Relaxed structures: amorphous La60Hf23Sc17 oxide

A learned potential made each cell by melting and quenching, and DFT then relaxed it at 0 K.

A cell of the glass, with its volume free (Hf9La23O63Sc7), relaxed in r2SCAN+rVV10:
102
Lattice="11.5005 0 0 0 11.5005 0 0 0 11.5005" pbc="T T T"
O 6.93 8.687 0.232
La 2.918 11.032 0.156
La 5.109 2.833 0.33
O 0.845 1.169 0.425
Hf 8.989 9.373 0.425
O 7.363 2.716 0.516
O 10.013 3.594 0.501
O 1.343 9.395 0.616
Hf 10.417 1.666 0.925
O 8.345 6.039 1.084
O 5.18 10.718 1.242
Sc 1.942 2.751 1.278
O 5.38 5.095 1.295
O 9.815 11.115 1.308
O 10.55 8.436 1.355
Hf 1.127 7.572 1.472
O 3.486 1.553 1.632
O 3.031 7.302 1.859
O 11.359 6.062 2.106
Sc 6.118 9.14 2.077
O 2.586 4.469 2.183
La 8.002 4.055 2.364
O 8.106 9.208 2.369
O 9.247 1.803 2.629
Hf 4.051 5.748 2.627
O 0.376 2.512 2.672
La 0.336 10.525 2.811
O 2.821 10.771 2.91
Hf 4.581 0.407 2.969
O 5.239 7.63 3.05
O 5.852 2.096 3.096
La 9.743 7.599 3.329
La 8.314 11.351 3.331
O 0.892 8.375 3.427
La 0.717 4.734 3.787
O 5.953 10.467 3.765
O 8 6.191 3.942
O 9.763 4.052 3.952
La 3.202 8.836 4.18
Sc 10.467 2.183 4.271
O 5.046 5.012 4.322
O 9.859 9.788 4.421
O 2.71 6.391 4.584
O 0.029 0.428 4.67
O 4.159 0.975 4.858
Hf 5.303 2.859 4.942
O 3.078 3.417 4.859
La 6.193 7.038 5.063
O 9.024 1.007 5.336
O 7.213 3.769 5.41
Sc 8.86 5.12 5.432
La 1.929 1.491 5.529
O 10.793 6.002 5.512
O 0.197 3.208 5.744
O 1.9 9.857 5.8
Hf 3.426 5.066 5.964
O 6.263 1.529 6.216
Sc 10.347 10.801 6.208
La 6.39 10.68 6.257
La 0.794 7.673 6.396
O 4.727 8.939 6.411
Sc 8.121 2.28 6.548
O 7.878 6.552 6.642
O 4.755 3.718 6.859
O 4.756 6.355 6.856
O 1.802 5.181 7.13
O 9.251 3.955 7.205
Hf 11.215 4.63 7.33
O 8.509 10.347 7.284
O 10.959 9.185 7.47
O 10.801 0.572 7.777
O 2.591 1.342 7.756
La 2.951 10.453 7.761
La 6.454 5.127 7.979
O 5.256 11.128 8.071
O 11.035 6.47 8.228
O 2.341 7.944 8.207
La 8.89 7.973 8.243
La 4.906 1.889 8.375
Hf 4.486 7.817 8.403
O 7.823 1.57 8.451
Sc 9.16 0.158 8.872
O 6.451 8.037 8.851
O 0.181 3.876 9.099
La 0.769 1.582 9.41
O 4.479 6.151 9.539
O 1.584 10.844 9.64
O 6.01 3.577 9.675
La 2.227 5.252 9.676
O 8.16 5.645 9.712
La 0.595 8.752 9.786
O 4.054 9.282 9.8
La 8.428 3.196 10.087
La 6.036 10.402 10.235
O 8.414 10.496 10.325
O 9.991 1.349 10.427
O 9.789 8.185 10.409
O 4.646 0.891 10.492
O 2.559 3.327 10.882
O 1.022 6.73 11.061
La 6.502 6.475 11.163
La 10.213 5.882 11.31

A cell of the glass, with its volume free (Hf9La24O63Sc6), relaxed in r2SCAN+rVV10:
102
Lattice="11.5965 0 0 0 11.5965 0 0 0 11.5965" pbc="T T T"
O 1.624 10.927 0.036
La 8.723 5.737 0.078
O 8.577 9.892 0.064
O 7.661 1.332 0.205
O 4.178 5.088 0.327
La 3.984 10.021 0.401
O 10.552 0.349 0.556
Hf 0.823 1.086 0.763
O 10.022 7.524 0.893
Hf 7.394 11.087 1.042
O 0.066 3.052 1.209
O 6.754 6.673 1.208
O 2.598 1.539 1.809
La 4.385 2.984 1.869
O 1.722 6.625 1.865
O 6.318 9.696 2.014
La 11.308 5.421 2.142
O 8.875 4.647 2.178
O 10.929 9.856 2.317
La 9.503 2.338 2.455
La 8.989 8.626 2.599
O 3.316 9.73 2.628
O 2.504 4.129 2.702
O 0.309 0.875 2.841
La 1.245 8.643 2.788
O 8.359 11.589 2.834
Sc 1.187 2.73 3.192
O 5.223 0.8 3.265
La 6.925 5.64 3.46
O 10.856 7.185 3.609
La 2.8 0.121 3.852
O 11.075 3.476 3.934
La 5.249 8.997 3.891
Sc 10.891 11.099 3.979
O 7.835 2.379 4.072
Hf 6.897 0.54 4.218
O 7.535 7.808 4.25
O 5.479 3.782 4.3
La 2.858 5.714 4.273
O 4.919 6.743 4.417
O 1.027 10.352 4.721
O 2.143 2.19 4.897
O 1.769 7.758 4.853
O 9.884 9.487 4.892
O 6.818 10.311 5.105
O 10.427 0.795 5.438
O 3.889 10.43 5.494
Hf 11.313 7.266 5.554
Hf 7.016 3.356 5.718
O 7.443 5.303 5.722
O 0.454 5.493 5.934
Hf 8.227 8.82 5.922
O 6.492 1.266 6.152
La 11.041 2.835 6.235
O 3.498 4.944 6.332
Sc 2.204 9.328 6.25
La 3.948 2.612 6.359
O 9.618 7.464 6.702
O 8.736 2.957 6.777
La 5.441 6.321 6.845
O 0.546 8.365 7.094
O 6.675 8.4 7.235
O 8.584 10.399 7.187
La 10.92 10.579 7.181
O 3.733 8.334 7.312
O 5.886 3.893 7.413
La 5.247 10.47 7.4
Sc 8.157 0.872 7.542
O 1.701 10.98 7.471
La 1.865 5.21 7.94
O 2.428 2.875 7.965
O 10.083 0.952 8.204
La 8.264 4.438 8.625
O 11.231 4.578 8.568
O 4.638 1.203 8.695
La 10.977 7.142 8.92
O 6.965 11.269 8.896
O 4.216 6.115 9.004
O 7.585 2.172 9.135
La 2.352 0.596 9.204
Hf 3.589 8.071 9.33
O 10.349 9.369 9.35
La 7.864 9.033 9.393
O 8.804 6.747 9.508
O 3.664 10.092 9.549
La 4.4 3.843 9.711
O 1.744 7.271 9.678
O 5.706 8.143 10.036
Hf 6.157 1.113 10.155
O 2.132 4.443 10.258
O 6.578 5.127 10.326
La 9.615 1.486 10.385
O 0.619 1.815 10.448
Sc 0.156 3.908 10.505
O 9.578 3.767 10.59
O 4.876 2.261 11.291
Hf 5.474 6.525 11.298
O 0.068 5.674 11.401
O 5.824 11.13 11.357
Sc 2.215 6.098 11.508
O 3.636 7.707 11.487
La 10.979 9.684 11.553

A cell of the glass, with its volume free (Hf9La23O63Sc7), relaxed in r2SCAN+rVV10:
102
Lattice="11.5963 0 0 0 11.5963 0 0 0 11.5963" pbc="T T T"
Sc 7.556 2.602 0.022
O 2.679 5.191 0.152
O 9.249 5.921 0.642
O 6.045 1.326 0.78
La 1.965 10.455 0.84
O 5.974 6.875 0.895
O 3.427 8.367 0.941
O 8.701 1.294 1.081
O 6.581 3.972 1.131
La 10.604 7.972 1.088
O 11.25 3.863 1.208
Hf 7.248 11.319 1.476
O 1.123 7.015 1.602
O 5.995 9.557 1.947
O 0.408 0.896 2.03
O 0.247 9.598 2.241
O 3.233 0.117 2.298
La 1.795 4.886 2.347
La 7.68 5.73 2.254
Hf 4.814 7.848 2.305
O 3.15 2.914 2.352
O 8.754 10.63 2.728
La 5.398 2.543 2.838
O 4.074 5.917 2.861
La 10.183 2.924 3.092
O 9.366 7.319 3.066
O 6.318 0.379 3.205
Hf 2.023 1.463 3.297
Sc 11.021 11.009 3.294
O 6.356 7.178 3.716
O 7.826 2.462 3.844
O 3.898 8.57 3.966
O 0.916 3.075 4.08
La 8.005 8.803 4.14
La 4.472 10.813 4.081
O 10.309 1.104 4.248
O 1.294 6.076 4.536
O 1.186 11.46 4.473
O 6.056 4.344 4.556
O 9.096 4.628 4.582
Sc 5 5.984 4.584
La 8.134 0.419 4.791
O 3.607 1.457 4.821
La 10.543 6.411 4.999
O 9.904 10.363 5.248
La 2.11 8.101 5.35
O 6.508 10.185 5.387
Hf 7.647 3.568 5.55
La 1.92 4.325 6.038
O 3.791 6.289 6.13
La 0.021 0.723 6.237
O 8.776 7.728 6.235
O 11.536 8.069 6.311
O 9.089 2.094 6.529
O 4.051 10.662 6.534
O 6.312 2.179 6.631
Sc 4.288 1.286 6.791
O 11.393 5.229 6.859
Sc 10.045 9.268 6.925
O 0.786 2.66 7.279
O 3.999 3.312 7.274
Hf 5.913 10.003 7.263
O 7.564 4.466 7.408
O 2.434 8.111 7.703
O 0.217 10.539 7.781
O 7.915 10.172 7.885
La 10.261 3.65 8.047
O 5.334 8.313 8.115
Hf 3.855 6.723 8.165
O 5.71 0.116 8.282
La 8.003 0.934 8.325
Hf 5.744 3.614 8.263
La 7.924 6.768 8.345
O 3.112 1.008 8.444
O 2.304 5.389 8.376
La 0.264 6.953 8.521
La 2.546 10.347 8.612
O 5.54 5.539 8.817
O 10.054 8.657 8.871
La 2.209 3.11 9.228
O 9.803 5.608 9.202
O 9.755 0.142 9.571
O 6.814 2.424 9.628
Sc 11.27 10.228 9.802
O 4.458 3.232 9.968
O 0.053 3.351 10.01
Sc 8.534 9.756 10.009
O 7.507 8.079 10.127
O 3.774 7.128 10.191
La 4.923 0.863 10.403
O 1.174 8.802 10.459
O 0.937 0.02 10.609
O 3.802 10.479 10.579
O 9.201 3.235 10.709
O 0.246 6.309 10.809
La 5.454 8.775 10.915
O 7.002 10.75 11.048
Hf 10.482 4.816 11.131
La 4.869 5.123 11.315
La 10.82 1.454 11.433
Hf 2.061 7.119 11.443
O 10 9.791 11.368

A cell of the glass, with its volume free (Hf9La23O63Sc7), relaxed in r2SCAN+rVV10:
102
Lattice="11.4223 0 0 0 11.4223 0 0 0 11.4223" pbc="T T T"
O 9.715 7.915 0.005
O 9.757 2.116 0.121
O 7.961 10.449 0.073
Sc 5.069 2.825 0.197
O 8.872 4.73 0.517
O 6.052 1.136 0.65
La 0.575 2.425 1.002
Hf 10.3 6.083 1.069
La 6.83 5.959 1.286
La 2.263 5.777 1.533
O 6.301 3.735 1.569
La 1.367 9.667 1.683
O 10.421 10.72 1.739
La 4.205 0.136 1.847
O 6.205 8.213 1.797
La 8.375 2.658 1.977
O 0.071 4.649 1.986
La 8.508 9.156 2.019
O 1.896 0.76 2.092
O 3.938 2.59 2.119
O 0.33 7.456 2.131
O 3.655 9.23 2.124
O 8.773 6.809 2.276
O 4.411 5.574 2.621
O 10.564 2.199 3.065
Hf 5.219 3.745 3.354
O 9.058 4.375 3.555
La 4.709 7.782 3.653
Sc 2.585 1.942 3.797
O 6.752 2.224 3.801
O 0.914 9.884 3.942
Hf 11.064 4.016 3.996
O 7.942 10.575 3.965
La 10.638 11.408 3.975
O 1.664 3.744 4.062
O 3.895 0.281 4.187
Sc 0.407 7.859 4.217
O 9.786 8.459 4.185
O 6.489 5.006 4.315
Sc 8.942 6.426 4.25
O 2.406 7.273 4.326
O 10.948 5.999 4.714
O 7.13 7.639 4.826
La 6.145 0.203 4.946
O 4.171 2.918 4.902
O 1.182 1.137 5.12
Sc 8.395 9.132 5.518
La 8.019 3.378 5.583
O 4.249 8.994 5.784
La 2.465 10.738 5.818
O 10.507 3.446 5.895
O 4.341 6.116 5.989
O 8.465 5.612 6.074
Hf 6.437 6.097 6.092
La 2.801 4.155 6.285
O 1.025 8.615 6.263
O 9.795 10.858 6.31
Hf 2.842 7.503 6.368
O 7.162 1.419 6.601
O 7.054 10.12 6.798
O 9.496 8.097 6.949
O 6.287 4.264 7.143
O 1.692 6.039 7.097
La 0.156 1.81 7.309
La 10.607 5.794 7.25
Hf 10.98 9.383 7.518
Hf 8.341 0.118 7.716
O 2.619 1.971 7.699
O 6.42 7.318 7.702
Sc 5.274 9.213 7.682
O 4.291 11.062 7.74
O 0.911 10.917 7.764
La 5.203 2.103 8.1
O 3.567 7.963 8.312
O 9.506 1.636 8.41
O 0.692 3.896 8.488
O 3.55 4.331 8.615
O 0.052 7.878 8.801
O 9.018 5.562 8.915
O 9.432 10.136 8.865
O 6.99 0.768 9.17
La 5.508 5.556 9.156
La 8.257 7.914 9.312
Hf 2.22 2.991 9.538
La 2.114 6.195 9.498
La 2.556 11.142 9.502
O 6.122 9.364 9.563
La 8.698 3.545 9.844
O 6.262 3.505 10.082
O 0.997 1.471 10.16
O 3.918 1.847 10.16
Hf 6.335 11.083 10.634
O 6.694 6.858 10.654
Sc 0.159 8.145 10.736
O 0.671 10.126 10.803
La 10.127 11.351 10.821
O 4.03 5.969 11.015
O 0.274 6.085 11.037
O 4.318 10.612 11.103
O 2.098 3.924 11.321
O 2.174 7.922 11.357
La 4.605 8.262 11.354

A cell of the glass, with its volume free (Hf9La24O63Sc6), relaxed in r2SCAN+rVV10:
102
Lattice="11.5557 0 0 0 11.5557 0 0 0 11.5557" pbc="T T T"
O 4.993 1.695 0.059
O 1.751 5.901 0.179
O 8.411 2.62 0.329
Sc 0.921 7.726 0.374
O 1.152 9.767 0.449
Sc 0.631 1.774 0.68
O 4.092 9.954 0.681
Hf 10.774 10.521 0.655
O 6.842 8.276 0.916
Hf 9.565 4.267 1.014
Sc 5.189 0.089 1.2
O 9.003 11.312 1.205
O 8.822 6.169 1.303
O 4.125 6.315 1.416
O 10.182 8.798 1.524
O 2.544 2.827 1.554
O 10.751 2.678 1.751
La 6.384 5.946 1.75
O 6.367 3.52 1.944
O 11.305 5.075 2.042
O 0.301 0.193 2.079
La 2.258 5.408 2.455
O 1.197 7.57 2.548
La 2.309 10.402 2.47
La 7.982 9.595 2.647
O 6.612 11.439 2.587
La 8.411 1.599 2.658
O 3.979 0.535 2.811
La 10.322 6.972 2.944
O 8.956 4.069 3.113
Hf 2.883 2.133 3.494
Hf 10.941 3.735 3.64
O 1.436 3.578 3.986
O 6.183 6.005 4.028
Sc 11.386 0.302 4.141
O 0.419 9.785 4.228
O 9.332 11.113 4.168
O 3.161 9.261 4.281
O 1.851 0.666 4.359
O 10.349 2.014 4.443
Sc 1.607 8.128 4.616
O 6.618 9.319 4.658
O 7.184 1.683 4.759
O 4.168 2.801 4.841
O 9.262 7.706 4.824
O 11.047 5.332 4.922
O 2.642 6.4 4.89
La 5.69 11.43 4.913
La 6.522 3.91 4.957
La 4.903 7.692 4.956
La 10.166 9.614 5.726
La 8.933 1.393 6.328
La 1.348 4.969 6.324
O 11.319 0.091 6.385
La 2.284 10.819 6.362
O 8.345 3.776 6.59
O 1.392 8.681 6.632
O 4.284 0.709 6.748
La 9.496 6.108 6.667
O 4.445 9.52 6.671
Hf 3.818 2.596 6.984
O 1.884 2.793 6.957
O 5.284 3.924 7.057
O 5.523 7.066 7.184
O 7.157 11.302 7.197
La 7.06 8.936 7.413
O 9.444 8.497 7.632
O 0.023 6.45 7.698
O 11.06 3.722 8.177
La 3.478 8.012 8.208
O 9.563 1.396 8.602
O 8.122 6.049 8.611
La 0.345 1.559 8.655
La 5.79 5.381 8.777
La 11.49 8.763 8.787
O 1.606 10.736 8.836
La 5.501 0.472 8.915
O 3.008 5.734 8.894
O 3.755 2.115 9.03
La 8.814 3.674 9.052
O 4.326 10.007 9.567
O 6.906 2.247 9.659
La 0.591 5.178 9.713
O 7.199 8.937 9.661
O 4.982 7.325 10.193
O 2.16 8.262 10.267
La 8.604 0.279 10.42
O 10.032 9.88 10.412
O 1.291 2.947 10.552
O 11.117 7.291 10.57
Hf 2.584 10.334 10.576
O 10.048 4.762 10.722
La 8.737 7.267 10.682
O 4.489 4.222 10.941
O 11.059 0.729 10.99
Hf 3.257 2.556 10.989
O 7.093 4.998 10.97
Sc 3.599 6.103 11.005
Hf 5.704 9.087 11.009
O 6.394 11.042 11.133
O 2.459 0.628 11.404
Hf 6.42 3.187 11.522

A cell of the glass, with its volume free (Hf9La23O63Sc7), relaxed in r2SCAN+rVV10:
102
Lattice="11.4595 0 0 0 11.4595 0 0 0 11.4595" pbc="T T T"
Hf 3.667 4.426 0.097
O 5.988 4.692 0.142
O 8.088 6.746 0.091
O 0.166 6.719 0.293
O 7.177 11.179 0.446
La 6.509 2.181 0.612
La 11.292 3.215 0.706
La 2.399 8.546 0.736
O 4.889 9.329 0.715
La 2.642 0.957 0.872
O 3.793 6.353 0.881
O 9 1.934 1.044
Sc 7.671 5.316 1.446
O 10.259 10.403 1.43
O 9.611 4.918 1.741
Hf 8.742 0.097 1.942
O 3.537 3.589 1.872
Hf 11.23 6.276 2.136
Hf 5.856 10.44 2.102
O 1.027 1.773 2.169
O 2.029 10.309 2.265
O 4.344 0.484 2.469
O 0.596 4.5 2.539
O 10.008 7.833 2.496
O 6.848 3.649 2.555
O 6.771 6.557 2.682
O 6.88 0.806 2.784
O 7.661 9.798 2.838
La 4.734 5.462 2.942
O 1.265 7.466 2.976
La 11.323 9.785 3.411
La 9.341 3.17 3.504
O 9.535 0.564 3.744
La 1.829 3.108 3.829
O 4.946 9.732 3.814
Sc 3.205 10.791 3.811
La 8.394 7.518 4.13
La 5.762 2.205 4.27
O 4.112 3.748 4.558
O 9.131 5.251 4.631
O 3.864 6.763 4.596
Hf 1.779 7.159 4.971
O 1.089 11.202 5.021
O 11.181 2.928 5.095
O 1.679 5.15 5.108
O 2.611 9.093 5.091
O 9.695 9.624 5.23
La 7.632 10.683 5.244
O 7.928 2.791 5.256
Sc 4.66 8.392 5.43
O 11.337 7.328 5.532
O 6.666 8.48 5.533
O 3.549 0.313 5.652
La 10.737 0.856 6.006
Sc 7.882 4.833 6.178
O 6.22 0.948 6.325
La 11.137 4.999 6.422
La 3.648 4.834 6.531
Hf 2.197 10.456 6.603
O 6.176 4.005 6.813
O 8.418 6.73 6.829
O 5.219 6.933 6.93
O 2.376 6.966 7.098
Sc 7.556 2.226 7.174
O 8.847 0.788 7.438
Sc 4.514 0.88 7.371
La 10.195 8.597 7.36
O 3.838 9.374 7.429
O 7.821 9.687 7.381
O 8.942 3.921 7.589
O 3.985 2.721 7.748
Hf 6.942 7.84 7.676
O 0.553 10.087 7.715
O 1.456 4.385 7.88
O 0.184 1.36 8.098
O 2.748 0.056 8.332
Sc 3.866 7.371 8.311
O 10.884 6.53 8.372
La 2.018 2.522 9.034
O 6.71 6.189 9.046
O 5.346 0.059 9.083
La 5.719 4.004 9.116
O 5.725 8.778 9.204
O 8.651 8.264 9.307
La 9.809 1.956 9.439
O 3.834 5.492 9.45
Hf 3.994 10.099 9.427
La 7.575 10.754 9.356
O 7.358 2.259 9.463
La 8.986 5.76 9.479
La 1.254 6.074 9.593
Hf 0.59 10.9 9.668
O 10.026 10.948 9.866
O 3.213 8.19 9.993
O 10.488 4.041 10.135
O 0.476 9.098 10.533
O 0.687 1.256 10.725
O 4.286 2.619 10.79
O 2.573 10.685 10.766
O 1.796 4.107 10.949
La 5.807 7.276 11.099
La 9.854 8.641 11.418
